Relaxed surfaces of Sc4Ga2O (I4/mmm)

Miller indices refer to the conventional cell with roughly a = 4.2 Å, c = 14.7 Å. A slab's termination, or an adsorbate's site, needn't be the most stable one. Unless it was free, the lattice is the bulk crystal's, which may come from another functional.

A (101) slab (16 Ga, 8 O and 32 Sc atoms), relaxed in r2SCAN:
56
Lattice="4.2044 0 0 0 15.2204 0 0 0 31.0633" pbc="T T F"
Sc 2.102 0.125 7.483
O 0 0.5 7.531
Sc 0 2.294 8.698
Sc 2.102 10.235 8.938
Ga 2.102 12.872 8.855
Ga 0 4.997 9.102
Sc 2.102 6.894 9.276
Sc 0 14.531 9.407
Ga 0 8.874 9.987
Ga 2.102 1.302 10.145
Sc 2.102 4.088 10.91
Sc 0 11.646 10.982
Sc 0 6.427 11.423
O 2.102 6.467 11.438
O 0 14.01 11.472
Sc 2.102 13.994 11.475
Sc 2.102 8.736 12.11
Sc 0 1.165 12.179
Ga 0 3.931 12.998
Ga 2.102 11.498 12.974
Sc 2.102 5.876 13.488
Sc 0 13.465 13.52
Ga 0 7.81 14.036
Ga 2.102 0.165 14.059
Sc 2.102 2.924 14.843
Sc 0 10.511 14.881
Sc 0 5.313 15.525
O 2.102 5.318 15.525
O 0 12.867 15.538
Sc 2.102 12.872 15.538
Sc 0 0.04 16.22
Sc 2.102 7.674 16.183
Ga 0 2.8 17.004
Ga 2.102 10.375 17.028
Sc 2.102 4.72 17.543
Sc 0 12.309 17.575
Ga 0 6.687 18.089
Ga 2.102 14.254 18.065
Sc 2.102 1.8 18.884
Sc 0 9.449 18.953
Sc 0 4.191 19.589
O 2.102 4.175 19.592
O 0 11.718 19.625
Sc 2.102 11.758 19.641
Sc 2.102 6.539 20.081
Sc 0 14.097 20.153
Ga 0 1.662 20.919
Ga 2.102 9.311 21.077
Sc 2.102 3.654 21.657
Sc 0 11.291 21.788
Ga 2.102 13.188 21.961
Sc 0 7.95 22.126
Ga 0 5.313 22.208
Sc 2.102 0.67 22.365
O 2.102 2.465 23.532
Sc 0 2.84 23.58

A (112) slab (16 Ga, 8 O and 32 Sc atoms), relaxed in r2SCAN:
56
Lattice="7.8952 0 0 0 11.8919 0 0 0 25.9166" pbc="T T F"
O 0.444 0 7.75
Ga 1.824 3.101 8.382
Ga 1.824 8.791 8.382
Sc 2.253 0 8.552
Sc 7.402 1.491 8.673
Sc 7.355 4.463 8.724
Sc 7.355 7.429 8.724
Sc 7.402 10.4 8.673
Sc 2.359 5.946 8.767
Ga 4.974 0 9.436
Ga 5.015 5.946 9.446
Sc 4.33 2.949 9.492
Sc 4.33 8.943 9.492
O 6.757 2.992 10.112
O 6.757 8.9 10.112
Ga 0.748 0 11.021
Ga 0.698 5.946 10.975
Sc 1.111 2.966 11.141
Sc 1.111 8.926 11.141
Sc 6.234 1.48 11.524
Sc 6.234 10.412 11.524
Sc 6.21 4.459 11.565
Sc 6.21 7.433 11.565
Sc 3.405 0 12.011
Sc 3.372 5.946 12.058
Ga 3.802 2.965 12.273
Ga 3.802 8.927 12.273
O 5.674 0 12.948
O 5.638 5.946 12.968
Ga 7.51 2.981 13.644
Ga 7.51 8.911 13.644
Sc 0.046 0 13.859
Sc 0.012 5.946 13.905
Sc 5.103 1.487 14.352
Sc 5.079 4.466 14.392
Sc 5.079 7.426 14.392
Sc 5.103 10.405 14.352
Sc 2.306 2.98 14.776
Sc 2.306 8.912 14.776
Ga 2.72 0 14.942
Ga 2.669 5.946 14.895
O 4.556 2.954 15.805
O 4.556 8.938 15.805
Sc 6.982 2.997 16.424
Sc 6.982 8.895 16.424
Ga 6.297 0 16.47
Ga 6.339 5.946 16.481
Sc 1.058 0 17.15
Sc 3.958 1.483 17.193
Sc 3.911 4.455 17.244
Sc 3.911 7.437 17.244
Sc 3.958 10.409 17.193
Sc 1.165 5.946 17.364
Ga 1.594 2.845 17.534
Ga 1.594 9.047 17.534
O 2.973 5.946 18.167

A (103) slab (16 Ga, 8 O and 32 Sc atoms), relaxed in r2SCAN:
56
Lattice="4.2044 0 0 0 19.3153 0 0 0 27.6367" pbc="T T F"
Sc 2.102 0.684 7.51
O 0 0.736 7.727
Ga 2.102 16.853 7.676
Ga 0 5.917 8.073
Sc 0 18.201 8.841
Sc 2.102 7.849 8.863
Sc 0 15.063 8.879
Sc 2.102 4.624 9.409
Sc 0 1.919 9.486
Sc 2.102 11.195 9.776
Ga 0 9.518 10.176
Ga 2.102 0.258 10.449
Ga 2.102 13.824 10.542
Sc 2.102 16.72 10.475
O 0 16.757 10.488
Sc 0 6.74 10.695
O 2.102 6.773 10.743
Ga 0 3.969 11.347
Sc 0 15.259 11.995
Sc 2.102 8.675 12.135
Sc 0 11.804 12.124
Sc 0 18.48 12.175
Sc 2.102 2.297 12.472
Sc 2.102 5.534 12.474
Ga 2.102 16.74 13.387
O 0 13.784 13.496
Sc 2.102 13.78 13.476
Ga 0 7.111 13.681
Ga 2.102 10.88 13.956
O 2.102 4.207 14.141
Ga 0 1.25 14.25
Sc 0 4.211 14.161
Sc 0 12.457 15.162
Sc 0 15.694 15.165
Sc 2.102 6.187 15.512
Sc 0 9.315 15.501
Sc 2.102 18.826 15.461
Sc 2.102 2.731 15.642
Ga 2.102 14.022 16.289
O 0 11.218 16.894
Sc 2.102 11.251 16.942
O 2.102 1.233 17.149
Ga 0 4.167 17.095
Sc 0 1.271 17.162
Ga 0 17.733 17.187
Ga 2.102 8.472 17.461
Sc 0 6.796 17.861
Sc 0 13.367 18.228
Sc 2.102 16.071 18.15
Sc 2.102 2.928 18.757
Sc 0 10.142 18.774
Sc 2.102 19.105 18.796
Ga 2.102 12.073 19.564
O 2.102 17.254 19.91
Ga 0 1.137 19.961
Sc 0 17.307 20.126

A (312) slab (16 Ga, 8 O and 32 Sc atoms), relaxed in r2SCAN with the first 21 atoms held:
56
Lattice="7.8952 0 0 3.4173 12.5188 0 0 0 25.2837" pbc="T T F"
O 6.776 1.012 10.933
Ga 6.401 7.938 11.293
Sc 1.166 1.829 11.374
Sc 5.097 5.353 11.587
Sc 10.753 11.613 11.587
Sc 9.027 8.877 11.8
Ga 3.792 2.769 11.881
O 3.417 9.695 12.241
Ga 7.52 4.102 12.601
Sc 5.702 10.512 12.682
Sc 6.216 1.517 12.895
Sc 3.977 7.777 12.895
Sc 2.252 5.042 13.108
Ga 8.329 11.452 13.19
O 4.537 5.859 13.549
Ga 0.745 0.266 13.909
Sc 6.822 6.676 13.991
Sc 5.097 3.941 14.204
Sc 2.858 10.2 14.204
Sc 3.371 1.206 14.416
Ga 9.448 7.616 14.498
Sc 4.046 10.475 7.648
Sc 6.37 4.208 7.676
Sc 2.31 1.065 7.96
Ga 4.834 1.965 8.152
O 5.164 8.949 8.303
Sc 9.358 7.712 8.521
Sc 7.212 0.57 8.81
Ga 8.635 3.154 8.833
Sc 5.308 6.934 8.803
Ga 9.557 10.393 9.167
Sc 3.387 4.139 9.253
Sc 6.842 9.738 9.261
O 5.719 4.955 9.556
Ga 5.203 11.846 10.01
Sc 6.203 2.96 10.309
Sc 7.897 5.565 10.251
Sc 3.995 9.16 10.264
Sc 4.48 0.281 10.58
Ga 2.717 6.612 10.598
O 5.736 1.993 14.982
Sc 7.923 2.843 15.129
Ga 5.228 8.928 15.237
Sc 7.923 9.914 15.482
Ga 2.705 3.729 15.654
Sc 6.193 0.042 15.761
Sc 4.122 6.29 15.764
Sc 5.133 11.536 16.117
O 9.847 10.536 16.172
Ga 6.553 5.005 16.306
Sc 9.14 5.87 16.629
Sc 2.799 8.789 16.825
Ga 1.863 1.687 16.92
Sc 5.015 2.687 16.894
Ga 3.907 0.129 17.224
O 2.856 6.876 17.295

A (213) slab (24 Ga, 12 O and 48 Sc atoms), relaxed in r2SCAN:
84
Lattice="9.4014 0 0 -1.8803 15.6781 0 0 0 25.4262" pbc="T T F"
Sc -0.077 15.312 7.467
Sc 2.113 12.687 7.982
Sc 2.883 15.672 8.19
Sc 3.129 4.592 8.345
Ga 5.567 5.656 8.285
Sc 3.617 7.781 8.322
Ga 4.705 13.535 8.324
Ga 2.85 1.961 8.447
O -1.781 15.326 8.46
O 8.436 7.443 8.561
Ga 2.152 10.122 8.665
Sc 7.601 0.303 9.027
Sc 6.628 8.118 9.001
Sc 5.755 3.107 9.416
Sc 8.468 5.624 9.35
Sc 4.74 10.994 9.417
Sc 7.452 13.439 9.517
Sc 0.146 8.544 9.789
O 5.687 0.681 9.991
Ga 1.917 6.294 10.05
O 4.738 8.468 9.99
Ga 0.964 14.195 9.951
Sc 0.902 0.759 10.096
Ga 7.526 10.69 10.209
Ga 8.447 2.884 10.314
Sc 3.775 1.047 10.924
Sc 4.764 6.236 10.97
Sc 2.873 8.844 10.997
Sc 0.977 11.478 10.961
Sc 3.777 14.112 10.958
Sc 1.787 3.67 11.114
Ga 7.535 6.972 11.682
Ga 6.584 14.842 11.747
Sc 6.634 1.322 11.804
Sc 5.684 9.15 11.775
O 0.968 9.191 11.772
O 1.883 1.379 11.859
Ga 4.672 3.57 12.008
Ga 3.772 11.4 12.079
Sc -0.934 9.518 12.585
Sc 7.574 4.289 12.731
Sc 0.887 6.932 12.696
Sc 6.585 12.106 12.708
Sc -0.004 14.794 12.718
Sc -0.006 1.703 12.841
Ga 2.809 15.499 13.347
Ga 3.789 7.651 13.418
O 6.578 9.843 13.567
Sc 1.827 9.899 13.622
O 7.493 2.031 13.654
Sc 2.777 2.072 13.651
Ga 0.926 4.249 13.744
Ga -0.003 12.058 13.679
Sc 6.675 7.552 14.313
Sc 5.588 2.378 14.429
Sc 3.697 4.986 14.456
Sc 4.686 10.174 14.502
Sc 2.804 12.788 14.468
Sc 5.604 15.421 14.465
Ga 0.014 8.337 15.112
Ga 0.935 0.531 15.217
Sc 7.559 10.462 15.33
O 3.723 2.753 15.436
Ga 6.544 4.928 15.377
O 2.774 10.541 15.435
Ga 5.617 12.705 15.475
Sc 8.315 2.678 15.637
Sc -0.871 13.461 15.909
Sc 3.721 0.228 16.009
Sc 2.706 8.115 16.01
Sc -0.006 5.597 16.076
Sc 1.833 3.103 16.425
Sc 0.86 10.919 16.4
Ga 6.309 1.099 16.762
O 0.025 3.778 16.866
Ga 5.611 9.261 16.979
O -1.039 11.574 16.966
Sc 4.845 3.44 17.104
Ga 2.894 5.566 17.141
Sc 5.332 6.63 17.081
Ga 1.875 13.364 17.102
Sc 3.698 11.228 17.236
Sc 4.468 14.213 17.444
Sc 6.658 11.587 17.959

A (101) slab (8 Ga, 4 O and 16 Sc atoms), relaxed in r2SCAN with the first 11 atoms held:
28
Lattice="4.2044 0 0 -2.1022 7.6102 0 0 0 30.382" pbc="T T F"
Sc 0 1.209 12.172
Ga 0 3.934 12.955
Sc 2.102 5.868 13.511
Ga 2.102 0.192 14.067
Sc 2.102 2.917 14.85
Sc 0 5.287 15.532
O 2.102 5.287 15.532
Sc 0 0.048 16.213
Ga 0 2.773 16.996
Sc 2.102 4.707 17.552
Ga 0 6.641 18.108
Sc 2.102 0.226 7.484
O 0 0.575 7.533
Sc 0 2.387 8.7
Ga 0 5.201 8.888
Sc 2.102 6.954 9.383
Ga 2.102 1.358 10.136
Sc 2.102 4.128 10.881
Sc 0 6.446 11.475
O 2.102 6.46 11.473
Sc 2.102 1.818 18.931
Sc 0 4.122 19.598
O 2.102 4.082 19.603
Sc 2.102 6.502 20.129
Ga 0 1.692 21.061
Sc 2.102 3.648 21.763
Ga 0 5.448 21.971
Sc 2.102 0.43 22.26

A (112) slab (8 Ga, 4 O and 16 Sc atoms), relaxed in r2SCAN with the first 12 atoms held:
28
Lattice="5.946 0 0 0 7.8952 0 0 0 25.1589" pbc="T T F"
Sc 0 0.046 10.375
Sc 1.486 5.097 10.824
Sc 4.459 5.097 10.824
Sc 2.973 2.252 11.272
Ga 0 2.673 11.443
O 2.973 4.537 12.201
Ga 0 6.401 12.958
Sc 2.973 6.822 13.129
Sc 1.486 3.977 13.578
Sc 4.459 3.977 13.578
Sc 0 1.132 14.026
Ga 2.973 1.553 14.197
Ga 0 0.691 7.559
Sc 2.973 1.227 7.971
Sc 1.474 6.268 7.98
Sc 4.472 6.268 7.98
Sc 0 3.216 8.707
Ga 2.973 3.905 8.672
O 0 5.691 9.411
Ga 2.973 7.485 10.2
O 0 3.474 15.055
Ga 2.973 5.228 15.675
Sc 0 5.794 15.701
Sc 1.503 2.793 16.457
Sc 4.443 2.793 16.457
Sc 2.973 0.036 16.656
Ga 0 0.421 16.722
O 2.973 1.865 17.419

A (213) slab (12 Ga, 6 O and 24 Sc atoms), relaxed in r2SCAN with the first 14 atoms held:
42
Lattice="7.8952 0 0 1.1195 9.3345 0 0 0 24.7125" pbc="T T F"
Sc 2.252 0.677 10.959
Sc 5.097 2.229 10.969
Sc 7.941 3.782 10.979
Ga 7.52 6.673 11.693
O 4.537 0.403 11.846
Sc 5.097 5.07 11.846
Ga 2.673 3.467 11.999
Sc 6.822 0.129 12.734
Sc 2.252 6.358 12.713
Sc 5.097 7.911 12.723
Ga 6.401 3.02 13.447
Sc 3.977 1.417 13.601
O 4.537 6.084 13.601
Ga 2.673 9.148 13.754
Sc 7.398 9.112 7.48
O 5.942 7.751 7.824
Sc 4.03 8.327 7.929
Sc 1.268 2.037 8.007
Sc 6.217 3.025 8.221
Ga 0.742 4.719 8.32
Ga 3.916 1.493 8.459
Sc 6.26 6.013 8.926
Sc 3.344 4.368 9.36
Sc 1.226 7.346 9.612
Ga 7.479 0.917 9.885
O 5.688 4.078 10.022
Sc 6.227 8.691 10.09
Ga 3.841 7.097 10.335
Sc 1.225 2.627 14.294
Sc 3.995 4.221 14.422
Sc 6.815 5.811 14.411
Ga 6.314 8.729 15.245
Ga 1.596 5.414 15.327
O 3.317 2.425 15.402
Sc 4.016 6.978 15.629
Sc 1.164 8.124 15.84
Sc 5.678 2.097 16.052
Sc 2.762 0.585 16.311
Ga 7.855 3.92 16.488
Ga 5.472 4.758 16.773
O 2.91 8.257 16.792
Sc 2.941 3.671 17.086

A (107) slab (24 Ga, 12 O and 48 Sc atoms), relaxed in r2SCAN:
84
Lattice="8.4089 0 0 -2.1022 16.433 0 0 0 26.128" pbc="T T F"
Sc -0.001 2.101 7.588
Ga 0.018 13.527 7.642
Ga 4.185 13.542 7.64
Sc 2.192 0.048 8.25
Sc 6.215 0.044 8.257
O 0 0.175 8.311
Sc 2.093 11.533 8.28
Sc 6.315 11.548 8.268
O 4.203 0.048 8.569
Sc 6.312 14.573 9.088
Ga 2.046 2.673 9.234
Ga 6.362 2.67 9.237
Sc 4.206 4.27 9.154
Sc 2.095 14.501 9.209
Sc -0.002 4.39 9.515
Ga -0.003 9.887 9.489
Ga 4.208 9.879 9.456
Sc 2.064 7.929 10.06
Sc 6.344 7.932 10.06
Sc -0.008 12.71 10.294
O 2.099 12.691 10.34
Sc 4.212 12.712 10.265
O 6.309 12.729 10.299
Sc 4.2 1.028 10.496
Sc 0.003 0.979 10.551
Ga -0.017 15.48 11.062
Ga 4.219 15.475 11.061
Ga 4.205 6.185 11.168
Ga -0.001 6.349 11.264
Sc 2.107 10.823 11.277
Sc 6.302 10.838 11.266
Sc 2.246 3.91 11.789
Sc 6.161 3.909 11.788
O 2.107 8.93 12.209
Sc 4.206 8.907 12.164
O 6.303 8.941 12.205
Sc -0.001 8.989 12.313
Sc 2.11 13.844 12.426
Sc 6.3 13.853 12.418
Ga 4.208 11.759 13.003
Ga 0.003 2.32 13.054
Ga 4.201 2.282 13.125
Sc 2.115 7.017 13.065
Sc 6.294 7.024 13.063
Ga -0.003 11.721 13.075
Sc 2.109 0.188 13.71
Sc 6.299 0.196 13.702
Sc 0.001 5.052 13.815
O 2.106 5.1 13.923
O 6.302 5.111 13.919
Sc 4.203 5.134 13.964
Sc 2.247 10.132 14.34
Sc 6.163 10.131 14.339
Sc 2.107 3.203 14.862
Sc 6.301 3.218 14.851
Ga 0.001 7.691 14.864
Ga 4.204 7.855 14.96
Ga 2.088 14.999 15.067
Ga 6.323 14.994 15.066
Sc 4.209 13.013 15.632
Sc -0.003 13.062 15.577
Sc 0.008 1.331 15.834
O 2.1 1.312 15.829
O 6.31 1.35 15.788
Sc 4.197 1.329 15.863
Sc 2.064 6.109 16.069
Sc 6.345 6.112 16.068
Ga 0.003 4.154 16.639
Sc 0.002 9.651 16.613
Ga 4.201 4.162 16.672
Ga 2.047 11.371 16.891
Ga 6.363 11.368 16.894
Sc 4.211 15.972 16.919
Sc 4.203 9.771 16.974
Sc -0.005 15.9 17.04
O 4.205 13.993 17.559
Sc 6.316 2.508 17.848
O 0 13.866 17.817
Sc 2.093 2.493 17.86
Sc 2.194 13.997 17.871
Sc 6.216 13.993 17.878
Ga -0.018 0.514 18.486
Ga 4.224 0.499 18.488
Sc 0.001 11.94 18.54

A (314) slab (18 Ga, 9 O and 36 Sc atoms), relaxed in r2SCAN with the first 26 atoms held:
63
Lattice="7.8952 0 0 2.239 13.1057 0 0 0 25.9906" pbc="T T F"
Sc 4.491 7.326 11.043
Ga 3.792 0.701 11.199
Sc 6.216 2.31 11.261
Ga 0.745 3.919 11.324
Sc 7.335 8.863 11.261
Sc 2.285 10.4 11.479
O 6.776 6.935 11.886
Sc 3.371 3.471 12.293
Ga 4.912 9.951 12.448
Sc 6.216 5.008 12.511
Sc 7.335 11.561 12.511
Ga 7.52 0.064 12.574
Sc 1.166 6.545 12.729
O 5.656 3.08 13.136
Sc 4.491 12.721 13.542
Ga 3.792 6.096 13.698
Sc 5.097 1.153 13.76
Sc 6.216 7.705 13.76
Ga 8.64 9.315 13.823
Sc 7.941 2.69 13.978
O 6.776 12.331 14.385
Sc 3.371 8.866 14.792
Ga 2.673 2.241 14.947
Sc 5.097 3.85 15.01
Sc 6.216 10.403 15.01
Ga 7.52 5.459 15.073
Sc 7.253 0.56 7.485
Sc 8.478 7.226 7.512
Ga 6.969 12.524 7.645
Ga 2.335 0.209 8.019
O 8.397 5.334 8.229
Sc 3.494 8.993 8.256
Sc 7.43 3.519 8.64
Sc 8.377 10.131 8.566
Sc 4.5 1.952 8.727
Ga 6.17 8.394 8.7
Ga 2.919 11.628 8.906
O 6.911 1.567 9.337
Sc 2.263 5.161 9.45
Ga 4.974 4.51 9.909
Sc 5.601 11.204 9.89
Sc 7.271 6.163 9.966
Sc 8.45 12.75 10.047
Ga 1.835 7.839 10.081
Sc 1.075 1.191 10.387
O 7.91 10.786 10.594
Sc 9.044 11.916 15.138
Sc 2.199 5.069 15.691
O 5.651 8.403 15.698
Ga 3.824 11.43 16.11
Ga 6.374 1.543 16.285
Sc 7.975 8.043 16.327
Sc 5.07 6.415 16.511
Sc 6.27 13.051 16.521
Sc 1.203 0.983 16.956
Sc 7.177 3.949 17.249
O 5.224 4.471 17.243
Ga 2.71 7.543 17.315
Ga 7.467 10.704 17.411
Sc 3.87 2.904 17.598
Sc 5.147 9.277 17.56
O 2.992 1.146 17.838
Sc 2.092 10.136 17.767

A (312) slab (32 Ga, 16 O and 64 Sc atoms), relaxed in r2SCAN:
112
Lattice="12.9768 0 0 -4.1582 15.2331 0 0 0 25.365" pbc="T T F"
O 8.898 14.615 7.69
Ga 6.67 2.37 7.968
Ga 4.538 9.959 7.962
Sc 3.768 2.652 8.081
Sc 8.947 6.493 8.078
Sc 1.647 10.276 8.069
Sc 7.014 14.134 8.097
Sc -0.41 5.694 8.366
Sc -2.616 13.405 8.372
Ga 1.136 3.529 8.569
O 7.044 6.171 8.567
Ga -1.014 11.162 8.593
O 5.026 13.759 8.6
Sc 8.126 0.258 8.886
Sc 6.007 7.898 8.931
Sc 0.386 0.869 9.087
Sc 3.779 12.192 9.137
Sc 5.856 4.582 9.155
Ga 1.132 7.784 9.223
Sc -1.687 8.454 9.165
Ga 3.261 0.162 9.26
Sc 8.938 3.346 9.576
Sc 6.837 10.955 9.583
Ga 10.605 1.214 9.701
Ga 8.528 8.812 9.686
Sc 2.731 5.479 9.818
Sc 0.655 13.085 9.779
O 4.175 3.502 10.027
O 2.078 11.129 10.012
Ga 10.556 5.624 10.263
Ga 8.464 13.13 10.442
Sc 5.469 1.542 10.59
Sc 3.362 9.159 10.579
Sc 2.444 2.418 10.733
Sc 0.345 10.052 10.735
Sc 7.743 6.126 10.773
Sc 5.683 13.755 10.752
Sc -0.628 3.347 10.934
Sc -2.715 10.94 10.94
Ga 4.95 6.799 11.202
Ga 2.878 14.423 11.186
O 0.691 1.377 11.265
O -1.387 8.964 11.29
Sc -0.011 7.03 11.722
Sc -2.101 14.626 11.695
Ga 7.256 3.56 11.8
Ga 5.167 11.178 11.787
Sc 11.978 0.273 11.867
Sc 9.896 7.875 11.898
Sc 4.511 4.152 12.034
Sc 2.428 11.776 12.017
Sc 8.884 1.23 12.264
Ga 1.595 4.681 12.343
Sc 6.817 8.853 12.252
Ga -0.481 12.297 12.353
O 8.18 6.859 12.687
O 6.087 14.503 12.678
Ga 3.853 1.449 13.022
Ga 1.772 9.065 13.012
Sc 9.542 4.899 13.101
Sc 7.451 12.51 13.113
Sc 0.938 1.977 13.331
Sc -1.137 9.586 13.348
Sc 6.447 5.857 13.498
Sc 4.372 13.487 13.467
Ga 11.169 2.569 13.565
Ga 9.101 10.184 13.578
Sc 1.302 14.332 13.643
Sc 3.392 6.736 13.67
O 4.758 4.752 14.099
O 2.677 12.398 14.075
Ga -1.587 6.939 14.179
Ga -3.66 14.563 14.163
Sc 6.077 2.782 14.431
Sc 4.006 10.422 14.425
Sc 10.682 0.003 14.592
Sc 3.004 3.711 14.631
Sc 8.584 7.607 14.613
Sc 0.946 11.311 14.63
Sc -0.02 4.587 14.775
Sc -2.072 12.203 14.786
Ga 5.803 8.232 14.923
Ga 7.87 0.505 15.102
O 1.274 2.627 15.338
O -0.788 10.233 15.353
Sc 2.718 0.65 15.547
Sc 0.635 8.278 15.586
Ga 7.82 4.915 15.663
Ga 5.739 12.55 15.679
Sc 9.488 2.783 15.789
Sc 7.431 10.407 15.782
Ga 2.187 5.967 16.105
Ga 0.158 13.578 16.142
Sc -0.407 1.548 16.21
Sc -2.489 9.17 16.228
Sc 2.978 12.909 16.2
Sc 5.063 5.26 16.278
Sc 8.26 13.465 16.434
Sc 10.299 5.871 16.479
Ga 4.312 2.6 16.796
O 9.242 7.603 16.765
Ga 2.305 10.2 16.772
O 7.223 15.191 16.798
Sc 5.859 0.435 16.999
Sc 3.907 7.957 16.993
Sc 1.681 3.478 17.284
Sc 7.253 7.228 17.268
Sc -0.357 11.086 17.296
Sc 5.321 14.869 17.286
Ga 11.756 3.76 17.397
Ga 9.729 11.404 17.403
O 5.37 6.748 17.675
